Relaxed crystal structures

RbHSe·H2O (Cmc21), relaxed in r2SCAN+rVV10:
{"group": "Cmc2_1", "cell": {"a": 4.974, "b": 12.153, "c": 6.892}, "sites": [["Rb", "4a", 0, 0.1477, 0], ["O", "4a", 0, 0.1988, 0.4248], ["H", "4a", 0, 0.4009, 0.2925], ["H", "8b", 0.1536, 0.1548, 0.4721], ["Se", "4a", 0, 0.4462, 0.095]]}

RbNi3O6 (Cmcm), relaxed in r2SCAN+rVV10:
{"group": "Cmcm", "cell": {"a": 8.304, "b": 4.903, "c": 13.341}, "sites": [["Rb", "4c", 0, 0.6967, 0.25], ["Ni", "4a", 0, 0, 0], ["Ni", "8e", 0.334, 0, 0], ["O", "8f", 0, 0.3571, 0.0755], ["O", "16h", 0.3327, 0.3303, 0.0709]]}

RbNi3O4 (P4/mmm), relaxed in r2SCAN+rVV10:
{"group": "P4/mmm", "cell": {"a": 5.328, "c": 4.325}, "sites": [["Rb", "1b", 0, 0, 0.5], ["Ni", "1c", 0.5, 0.5, 0], ["Ni", "2f", 0, 0.5, 0], ["O", "4j", 0.2625, 0.2625, 0]]}

RbNi3O6 (C2/m), relaxed in r2SCAN+rVV10:
{"group": "C2/m", "cell": {"a": 4.903, "b": 8.303, "c": 6.949, "beta": 106.18}, "sites": [["Rb", "2d", 0, 0.5, 0.5], ["Ni", "2a", 0, 0, 0], ["Ni", "4g", 0, 0.334, 0], ["O", "4i", 0.7024, 0, 0.151], ["O", "8j", 0.7256, 0.3327, 0.1417]]}

RbNi3O6 (C2/m), relaxed in r2SCAN:
{"group": "C2/m", "cell": {"a": 4.921, "b": 8.327, "c": 7.012, "beta": 105.99}, "sites": [["Rb", "2d", 0, 0.5, 0.5], ["Ni", "2a", 0, 0, 0], ["Ni", "4g", 0, 0.3341, 0], ["O", "4i", 0.7008, 0, 0.1492], ["O", "8j", 0.7247, 0.3329, 0.1399]]}
